Relaxed structures from a DFT study of Mo(C6H6)2 adsorbed on Mo(110) precovered with 4.6 H per nm²

They can include metastable forms and reference structures, such as a clean host or a free molecule. Learned potentials proposed many of the starting structures, and made any amorphous part.

A slab (C12H20Mo101), relaxed in rev-vdW-DF2 with the first 50 atoms held:
133
Lattice="13.6343 0 0 -4.5448 12.8545 0 0 0 27.5" pbc="T T F"
Mo 0 0 6
Mo 2.727 0 6
Mo 5.454 0 6
Mo 8.181 0 6
Mo 10.907 0 6
Mo -0.909 2.571 6
Mo 1.818 2.571 6
Mo 4.545 2.571 6
Mo 7.272 2.571 6
Mo 9.998 2.571 6
Mo -1.818 5.142 6
Mo 0.909 5.142 6
Mo 3.636 5.142 6
Mo 6.363 5.142 6
Mo 9.089 5.142 6
Mo -2.727 7.713 6
Mo 0 7.713 6
Mo 2.727 7.713 6
Mo 5.454 7.713 6
Mo 8.181 7.713 6
Mo -3.636 10.284 6
Mo -0.909 10.284 6
Mo 1.818 10.284 6
Mo 4.545 10.284 6
Mo 7.272 10.284 6
Mo 0.909 1.286 8.226
Mo 3.636 1.286 8.226
Mo 6.363 1.286 8.226
Mo 9.089 1.286 8.226
Mo 11.816 1.286 8.226
Mo 0 3.856 8.226
Mo 2.727 3.856 8.226
Mo 5.454 3.856 8.226
Mo 8.181 3.856 8.226
Mo 10.907 3.856 8.226
Mo -0.909 6.427 8.226
Mo 1.818 6.427 8.226
Mo 4.545 6.427 8.226
Mo 7.272 6.427 8.226
Mo 9.999 6.427 8.226
Mo -1.818 8.998 8.226
Mo 0.909 8.998 8.226
Mo 3.636 8.998 8.226
Mo 6.363 8.998 8.226
Mo 9.089 8.998 8.226
Mo -2.727 11.569 8.226
Mo 0 11.569 8.226
Mo 2.727 11.569 8.226
Mo 5.454 11.569 8.226
Mo 8.181 11.569 8.226
Mo -0.902 2.568 10.448
Mo 7.271 2.577 10.439
Mo 0.914 5.137 10.443
Mo 2.734 7.709 10.445
Mo -0.91 10.285 10.436
Mo 4.553 10.277 10.439
Mo 6.369 12.846 10.449
Mo 9.087 12.853 10.448
Mo 5.448 0.007 10.458
Mo 8.169 0.008 10.469
Mo 1.834 2.563 10.452
Mo 4.56 2.556 10.461
Mo 9.997 2.57 10.46
Mo 3.637 5.146 10.452
Mo 6.364 5.131 10.459
Mo 9.086 5.138 10.451
Mo 11.812 5.142 10.461
Mo -2.726 7.718 10.452
Mo 0.003 7.718 10.459
Mo 5.453 7.713 10.455
Mo 8.186 7.717 10.461
Mo -3.633 10.288 10.465
Mo 1.806 10.292 10.468
Mo 7.269 10.279 10.454
Mo -1.807 12.84 10.467
Mo 0.899 1.277 12.567
Mo 9.087 1.32 12.582
Mo 11.84 1.274 12.645
Mo 2.731 3.869 12.562
Mo 5.494 3.869 12.603
Mo 8.231 3.857 12.585
Mo 10.905 3.873 12.616
Mo -0.908 6.416 12.602
Mo 1.843 6.411 12.646
Mo 4.541 6.429 12.609
Mo 7.289 6.399 12.649
Mo 10.043 6.399 12.631
Mo -1.808 8.967 12.605
Mo 0.871 8.988 12.585
Mo 3.66 8.958 12.636
Mo 6.359 8.997 12.603
Mo 9.092 8.987 12.643
Mo 2.762 11.542 12.586
Mo -2.742 11.552 12.581
Mo 5.498 11.56 12.635
Mo 8.201 11.553 12.594
Mo 3.593 1.319 12.704
Mo 6.356 1.274 12.687
Mo 0.019 3.839 12.65
Mo 0.009 11.579 12.679
H 10.36 0.393 13.729
H 12.199 2.949 13.745
H 0.374 5.516 13.743
H 2.17 8.098 13.732
H 7.645 8.075 13.726
H 10.385 8.083 13.748
H 4.045 10.638 13.711
H 5.819 5.513 13.752
C 1.552 12.384 14.624
C 6.262 0.969 14.938
C 5.077 1.817 14.884
C 0.243 11.761 14.934
H 2.431 11.755 14.872
C -0.943 12.608 14.88
C 3.748 1.207 15.002
H 5.173 2.877 15.146
H -1.915 12.172 15.138
H 7.237 1.385 15.208
H 0.164 10.704 15.202
H 2.887 1.821 15.277
Mo 4.998 0.314 16.695
H 7.561 0.279 18.35
H 1.771 10.961 18.33
C 6.472 0.278 18.421
C 5.762 1.515 18.441
H 6.303 2.461 18.42
H -0.752 10.945 18.392
C -0.209 11.89 18.426
C 1.222 11.9 18.409
H 2.535 0.268 18.495
C 3.626 0.269 18.503
C 4.334 1.502 18.493
H 3.784 2.444 18.482

A slab (C12H20Mo101), relaxed in rev-vdW-DF2 with the first 50 atoms held:
133
Lattice="13.6343 0 0 -4.5448 12.8545 0 0 0 27.5" pbc="T T F"
Mo 0 0 6
Mo 2.727 0 6
Mo 5.454 0 6
Mo 8.181 0 6
Mo 10.907 0 6
Mo -0.909 2.571 6
Mo 1.818 2.571 6
Mo 4.545 2.571 6
Mo 7.272 2.571 6
Mo 9.998 2.571 6
Mo -1.818 5.142 6
Mo 0.909 5.142 6
Mo 3.636 5.142 6
Mo 6.363 5.142 6
Mo 9.089 5.142 6
Mo -2.727 7.713 6
Mo 0 7.713 6
Mo 2.727 7.713 6
Mo 5.454 7.713 6
Mo 8.181 7.713 6
Mo -3.636 10.284 6
Mo -0.909 10.284 6
Mo 1.818 10.284 6
Mo 4.545 10.284 6
Mo 7.272 10.284 6
Mo 0.909 1.286 8.226
Mo 3.636 1.286 8.226
Mo 6.363 1.286 8.226
Mo 9.089 1.286 8.226
Mo 11.816 1.286 8.226
Mo 0 3.856 8.226
Mo 2.727 3.856 8.226
Mo 5.454 3.856 8.226
Mo 8.181 3.856 8.226
Mo 10.907 3.856 8.226
Mo -0.909 6.427 8.226
Mo 1.818 6.427 8.226
Mo 4.545 6.427 8.226
Mo 7.272 6.427 8.226
Mo 9.999 6.427 8.226
Mo -1.818 8.998 8.226
Mo 0.909 8.998 8.226
Mo 3.636 8.998 8.226
Mo 6.363 8.998 8.226
Mo 9.089 8.998 8.226
Mo -2.727 11.569 8.226
Mo 0 11.569 8.226
Mo 2.727 11.569 8.226
Mo 5.454 11.569 8.226
Mo 8.181 11.569 8.226
Mo 7.272 2.58 10.439
Mo 0.915 5.132 10.443
Mo 2.733 7.716 10.449
Mo -0.908 10.28 10.433
Mo 4.557 10.278 10.432
Mo 5.451 0.005 10.458
Mo 8.173 0.009 10.461
Mo -0.906 2.564 10.455
Mo 1.84 2.563 10.452
Mo 4.56 2.554 10.465
Mo 9.996 2.576 10.459
Mo 3.634 5.145 10.456
Mo 6.361 5.133 10.459
Mo 9.083 5.141 10.451
Mo 11.811 5.142 10.458
Mo -2.728 7.717 10.453
Mo 0 7.715 10.459
Mo 5.453 7.718 10.46
Mo 8.185 7.718 10.464
Mo -3.634 10.286 10.46
Mo 1.81 10.287 10.461
Mo 7.268 10.275 10.457
Mo -1.802 12.841 10.465
Mo 6.363 12.851 10.459
Mo 9.088 12.853 10.453
Mo 0.92 1.251 12.593
Mo 9.089 1.314 12.585
Mo 0.017 3.841 12.634
Mo 2.73 3.856 12.565
Mo 5.495 3.871 12.603
Mo 8.232 3.856 12.585
Mo 10.897 3.877 12.614
Mo -0.912 6.422 12.598
Mo 4.532 6.428 12.606
Mo 7.286 6.408 12.644
Mo 10.04 6.403 12.631
Mo -1.802 8.961 12.608
Mo 0.887 8.983 12.588
Mo 3.648 8.969 12.621
Mo 6.33 9.024 12.604
Mo 9.086 8.994 12.645
Mo -2.714 11.529 12.572
Mo 2.782 11.529 12.569
Mo 5.47 11.574 12.611
Mo 8.226 11.553 12.611
Mo 3.593 1.309 12.713
Mo 6.355 1.276 12.678
Mo 11.829 1.294 12.68
Mo 1.837 6.399 12.654
Mo 0.018 11.571 12.671
H 10.347 0.397 13.733
H 0.368 5.519 13.742
H 2.178 8.09 13.736
H 7.634 8.09 13.713
H 10.388 8.085 13.743
H 13.123 0.382 13.756
H 12.178 2.974 13.75
H 5.807 5.52 13.752
C 1.595 12.353 14.545
H 2.487 11.72 14.788
C 6.306 0.931 14.922
C 5.119 1.777 14.919
C 0.296 11.721 14.916
C -0.894 12.564 14.903
C 3.793 1.163 15.02
H 7.288 1.342 15.173
H 5.214 2.836 15.181
H 0.229 10.659 15.166
H -1.864 12.123 15.158
H 2.933 1.772 15.308
Mo 5.074 0.245 16.682
H 2.56 11.441 18.219
H 7.505 1.067 18.341
H 0.208 10.541 18.318
C 1.719 12.125 18.333
C 6.488 0.678 18.406
C 0.383 11.616 18.39
C 4.059 1.061 18.49
C 5.395 1.576 18.498
H 3.212 1.748 18.507
H 5.568 2.652 18.516
H -1.734 12.115 18.505
C -0.715 12.504 18.497

A slab (C12H20Mo101), relaxed in rev-vdW-DF2 with the first 50 atoms held:
133
Lattice="13.6343 0 0 -4.5448 12.8545 0 0 0 27.5" pbc="T T F"
Mo 0 0 6
Mo 2.727 0 6
Mo 5.454 0 6
Mo 8.181 0 6
Mo 10.907 0 6
Mo -0.909 2.571 6
Mo 1.818 2.571 6
Mo 4.545 2.571 6
Mo 7.272 2.571 6
Mo 9.998 2.571 6
Mo -1.818 5.142 6
Mo 0.909 5.142 6
Mo 3.636 5.142 6
Mo 6.363 5.142 6
Mo 9.089 5.142 6
Mo -2.727 7.713 6
Mo 0 7.713 6
Mo 2.727 7.713 6
Mo 5.454 7.713 6
Mo 8.181 7.713 6
Mo -3.636 10.284 6
Mo -0.909 10.284 6
Mo 1.818 10.284 6
Mo 4.545 10.284 6
Mo 7.272 10.284 6
Mo 0.909 1.286 8.226
Mo 3.636 1.286 8.226
Mo 6.363 1.286 8.226
Mo 9.089 1.286 8.226
Mo 11.816 1.286 8.226
Mo 0 3.856 8.226
Mo 2.727 3.856 8.226
Mo 5.454 3.856 8.226
Mo 8.181 3.856 8.226
Mo 10.907 3.856 8.226
Mo -0.909 6.427 8.226
Mo 1.818 6.427 8.226
Mo 4.545 6.427 8.226
Mo 7.272 6.427 8.226
Mo 9.999 6.427 8.226
Mo -1.818 8.998 8.226
Mo 0.909 8.998 8.226
Mo 3.636 8.998 8.226
Mo 6.363 8.998 8.226
Mo 9.089 8.998 8.226
Mo -2.727 11.569 8.226
Mo 0 11.569 8.226
Mo 2.727 11.569 8.226
Mo 5.454 11.569 8.226
Mo 8.181 11.569 8.226
Mo -0.903 2.573 10.449
Mo 7.268 2.578 10.437
Mo 0.912 5.138 10.439
Mo 2.729 7.71 10.447
Mo -0.905 10.283 10.435
Mo 4.554 10.279 10.438
Mo 6.368 12.844 10.448
Mo 5.446 0.007 10.457
Mo 8.167 0.008 10.467
Mo 13.631 -0.001 10.451
Mo 1.833 2.569 10.452
Mo 4.557 2.559 10.462
Mo 9.994 2.567 10.46
Mo 3.633 5.145 10.454
Mo 6.363 5.134 10.459
Mo 9.085 5.138 10.452
Mo 11.814 5.138 10.459
Mo -2.721 7.716 10.452
Mo 0.008 7.718 10.456
Mo 5.453 7.716 10.457
Mo 8.186 7.72 10.462
Mo -3.627 10.287 10.466
Mo 1.808 10.296 10.467
Mo 7.263 10.278 10.451
Mo -1.806 12.837 10.471
Mo 0.871 1.276 12.589
Mo 9.073 1.328 12.583
Mo 0 3.833 12.624
Mo 2.698 3.887 12.569
Mo 5.486 3.876 12.598
Mo 8.227 3.86 12.585
Mo 10.903 3.874 12.623
Mo -0.886 6.396 12.582
Mo 1.837 6.424 12.62
Mo 4.539 6.438 12.61
Mo 7.29 6.401 12.649
Mo 10.048 6.398 12.627
Mo -1.809 8.966 12.604
Mo 0.881 8.982 12.59
Mo 3.666 8.967 12.641
Mo 6.367 9.004 12.601
Mo 9.098 8.98 12.636
Mo -2.716 11.536 12.595
Mo 2.758 11.546 12.579
Mo 5.503 11.571 12.63
Mo 8.198 11.56 12.614
Mo 3.599 1.332 12.685
Mo 6.353 1.276 12.69
Mo 11.803 1.284 12.652
Mo 0.01 11.575 12.688
H 10.338 0.409 13.741
H 2.179 8.101 13.736
H 7.65 8.079 13.725
H 10.393 8.08 13.744
H 4.044 10.645 13.707
H -3.988 12.456 13.729
H 12.183 2.945 13.751
H 5.809 5.524 13.753
C 1.562 12.404 14.615
C 6.264 0.99 14.94
C 5.072 1.831 14.872
C 0.259 11.775 14.943
H 2.445 11.781 14.866
C -0.931 12.611 14.914
C 3.747 1.211 14.996
H 5.16 2.892 15.13
H 7.237 1.415 15.198
H 0.191 10.716 15.21
H -1.901 12.168 15.157
H 2.885 1.824 15.268
Mo 5.008 0.338 16.695
H 2.176 11.278 18.334
C 6.456 0.587 18.432
H 7.525 0.797 18.368
H 5.876 2.695 18.434
H -0.299 10.782 18.391
C 0.053 11.814 18.429
C 1.457 12.095 18.408
C 3.664 0.027 18.51
C 4.122 1.374 18.475
C 5.526 1.663 18.45
H 3.401 2.193 18.458
H -1.951 12.669 18.507

A slab (C12H20Mo101), relaxed in rev-vdW-DF2 with the first 50 atoms held:
133
Lattice="13.6343 0 0 -4.5448 12.8545 0 0 0 27.5" pbc="T T F"
Mo 0 0 6
Mo 2.727 0 6
Mo 5.454 0 6
Mo 8.181 0 6
Mo 10.907 0 6
Mo -0.909 2.571 6
Mo 1.818 2.571 6
Mo 4.545 2.571 6
Mo 7.272 2.571 6
Mo 9.998 2.571 6
Mo -1.818 5.142 6
Mo 0.909 5.142 6
Mo 3.636 5.142 6
Mo 6.363 5.142 6
Mo 9.089 5.142 6
Mo -2.727 7.713 6
Mo 0 7.713 6
Mo 2.727 7.713 6
Mo 5.454 7.713 6
Mo 8.181 7.713 6
Mo -3.636 10.284 6
Mo -0.909 10.284 6
Mo 1.818 10.284 6
Mo 4.545 10.284 6
Mo 7.272 10.284 6
Mo 0.909 1.286 8.226
Mo 3.636 1.286 8.226
Mo 6.363 1.286 8.226
Mo 9.089 1.286 8.226
Mo 11.816 1.286 8.226
Mo 0 3.856 8.226
Mo 2.727 3.856 8.226
Mo 5.454 3.856 8.226
Mo 8.181 3.856 8.226
Mo 10.907 3.856 8.226
Mo -0.909 6.427 8.226
Mo 1.818 6.427 8.226
Mo 4.545 6.427 8.226
Mo 7.272 6.427 8.226
Mo 9.999 6.427 8.226
Mo -1.818 8.998 8.226
Mo 0.909 8.998 8.226
Mo 3.636 8.998 8.226
Mo 6.363 8.998 8.226
Mo 9.089 8.998 8.226
Mo -2.727 11.569 8.226
Mo 0 11.569 8.226
Mo 2.727 11.569 8.226
Mo 5.454 11.569 8.226
Mo 8.181 11.569 8.226
Mo -0.902 2.568 10.448
Mo 7.271 2.577 10.439
Mo 0.914 5.137 10.443
Mo 2.734 7.709 10.445
Mo -0.91 10.285 10.436
Mo 4.553 10.277 10.439
Mo 6.369 12.846 10.449
Mo 9.087 12.853 10.448
Mo 5.448 0.007 10.458
Mo 8.168 0.008 10.469
Mo 1.833 2.563 10.452
Mo 4.56 2.556 10.461
Mo 9.997 2.57 10.46
Mo 3.637 5.146 10.452
Mo 6.364 5.131 10.459
Mo 9.086 5.138 10.451
Mo 11.812 5.142 10.461
Mo -2.726 7.718 10.452
Mo 0.003 7.718 10.459
Mo 5.453 7.713 10.455
Mo 8.186 7.717 10.461
Mo -3.633 10.288 10.465
Mo 1.806 10.292 10.468
Mo 7.269 10.279 10.454
Mo -1.807 12.84 10.466
Mo 0.899 1.277 12.567
Mo 9.086 1.319 12.582
Mo 11.84 1.274 12.645
Mo 0.019 3.839 12.65
Mo 2.732 3.869 12.562
Mo 5.495 3.868 12.602
Mo 8.231 3.857 12.585
Mo 10.905 3.873 12.616
Mo -0.908 6.416 12.602
Mo 1.843 6.41 12.646
Mo 4.541 6.429 12.609
Mo 7.289 6.399 12.649
Mo 10.043 6.399 12.631
Mo -1.808 8.967 12.605
Mo 0.871 8.988 12.584
Mo 3.66 8.958 12.636
Mo 6.359 8.997 12.603
Mo 9.092 8.986 12.643
Mo 2.762 11.542 12.586
Mo -2.743 11.552 12.58
Mo 5.498 11.559 12.635
Mo 8.201 11.553 12.594
Mo 3.592 1.32 12.702
Mo 6.356 1.274 12.69
Mo 0.009 11.579 12.681
H 10.36 0.393 13.729
H 12.198 2.949 13.745
H 0.374 5.516 13.743
H 2.17 8.098 13.732
H 7.645 8.075 13.726
H 10.386 8.082 13.748
H 4.045 10.638 13.711
H 5.819 5.512 13.752
C 1.546 12.383 14.615
C 6.259 0.967 14.942
C 5.075 1.817 14.894
C 0.236 11.762 14.935
H 2.423 11.753 14.867
C -0.948 12.61 14.886
C 3.745 1.209 15.002
H -1.923 12.176 15.138
H 7.236 1.381 15.206
H 5.171 2.878 15.151
H 0.157 10.703 15.197
H 2.885 1.824 15.276
Mo 4.993 0.312 16.695
H 2.2 11.277 18.314
C 6.428 0.58 18.433
H 7.492 0.818 18.375
H -0.26 10.721 18.369
C 0.066 11.761 18.42
C 1.462 12.075 18.395
C 4.076 1.308 18.477
C 5.471 1.63 18.471
H 3.336 2.109 18.462
H 5.796 2.671 18.465
H -1.959 12.564 18.492
C -0.895 12.803 18.499

A slab (C12H20Mo101, net moment 0.4 μB), relaxed in rev-vdW-DF2 with the first 50 atoms held:
133
Lattice="13.6343 0 0 -4.5448 12.8545 0 0 0 27.5" pbc="T T F"
Mo 0 0 6
Mo 2.727 0 6
Mo 5.454 0 6
Mo 8.181 0 6
Mo 10.907 0 6
Mo -0.909 2.571 6
Mo 1.818 2.571 6
Mo 4.545 2.571 6
Mo 7.272 2.571 6
Mo 9.998 2.571 6
Mo -1.818 5.142 6
Mo 0.909 5.142 6
Mo 3.636 5.142 6
Mo 6.363 5.142 6
Mo 9.089 5.142 6
Mo -2.727 7.713 6
Mo 0 7.713 6
Mo 2.727 7.713 6
Mo 5.454 7.713 6
Mo 8.181 7.713 6
Mo -3.636 10.284 6
Mo -0.909 10.284 6
Mo 1.818 10.284 6
Mo 4.545 10.284 6
Mo 7.272 10.284 6
Mo 0.909 1.286 8.226
Mo 3.636 1.286 8.226
Mo 6.363 1.286 8.226
Mo 9.089 1.286 8.226
Mo 11.816 1.286 8.226
Mo 0 3.856 8.226
Mo 2.727 3.856 8.226
Mo 5.454 3.856 8.226
Mo 8.181 3.856 8.226
Mo 10.907 3.856 8.226
Mo -0.909 6.427 8.226
Mo 1.818 6.427 8.226
Mo 4.545 6.427 8.226
Mo 7.272 6.427 8.226
Mo 9.999 6.427 8.226
Mo -1.818 8.998 8.226
Mo 0.909 8.998 8.226
Mo 3.636 8.998 8.226
Mo 6.363 8.998 8.226
Mo 9.089 8.998 8.226
Mo -2.727 11.569 8.226
Mo 0 11.569 8.226
Mo 2.727 11.569 8.226
Mo 5.454 11.569 8.226
Mo 8.181 11.569 8.226
Mo 8.176 0.003 10.447
Mo 10 2.576 10.443
Mo 11.813 5.141 10.446
Mo -0.002 7.714 10.449
Mo 1.817 10.28 10.442
Mo 7.278 10.279 10.448
Mo 5.457 0.003 10.456
Mo 10.904 0.003 10.462
Mo 1.826 2.565 10.454
Mo 4.544 2.568 10.451
Mo 7.267 2.572 10.462
Mo 12.724 2.571 10.463
Mo 0.907 5.143 10.461
Mo 3.644 5.134 10.457
Mo 6.367 5.139 10.454
Mo 9.093 5.132 10.453
Mo -2.723 7.705 10.457
Mo 2.728 7.713 10.461
Mo 5.466 7.706 10.454
Mo 8.188 7.713 10.456
Mo -3.634 10.283 10.458
Mo -0.898 10.284 10.456
Mo 4.543 10.284 10.461
Mo -4.54 12.849 10.451
Mo -1.818 12.852 10.456
Mo 0.929 1.265 12.644
Mo 3.658 1.265 12.588
Mo 6.353 1.283 12.614
Mo 9.093 1.274 12.617
Mo 11.78 1.309 12.603
Mo 2.757 3.833 12.636
Mo 5.49 3.836 12.595
Mo -0.025 3.873 12.602
Mo 8.198 3.854 12.599
Mo 10.906 3.853 12.596
Mo -0.879 6.412 12.598
Mo 1.803 6.437 12.607
Mo 4.573 6.41 12.643
Mo 7.3 6.405 12.582
Mo 10.04 6.414 12.624
Mo 0.942 8.981 12.591
Mo 3.615 9.015 12.603
Mo 6.389 8.96 12.632
Mo 9.1 8.99 12.603
Mo 0.017 11.541 12.617
Mo -2.723 11.568 12.603
Mo 2.739 11.56 12.621
Mo 5.442 11.577 12.588
Mo 8.227 11.556 12.633
Mo -1.78 8.972 12.658
H 6.755 10.648 13.643
H 7.639 0.372 13.745
H 13.085 0.399 13.72
H 1.277 2.95 13.718
H 3.109 5.518 13.724
H 4.904 8.084 13.721
H 10.39 8.082 13.743
H -1.437 10.645 13.738
H 10.958 0.294 16.233
H 6.906 8.142 16.218
H 4.616 9.182 16.182
C 6.799 9.229 16.218
C 5.503 9.817 16.202
C 7.956 10.058 16.247
C 5.363 11.233 16.204
H 4.369 11.684 16.193
C 6.52 12.062 16.233
H 8.951 9.607 16.263
C 7.816 11.474 16.255
H 8.703 12.11 16.281
Mo 6.622 10.634 18.013
H 6.833 8.12 19.749
H 4.54 9.146 19.694
C 5.422 9.785 19.748
H 4.281 11.646 19.703
H 10.86 0.266 19.773
C 6.721 9.205 19.779
H 8.869 9.595 19.816
C 7.873 10.039 19.818
C 5.275 11.201 19.755
C 7.726 11.455 19.824
C 6.427 12.036 19.793
H 8.609 12.095 19.828
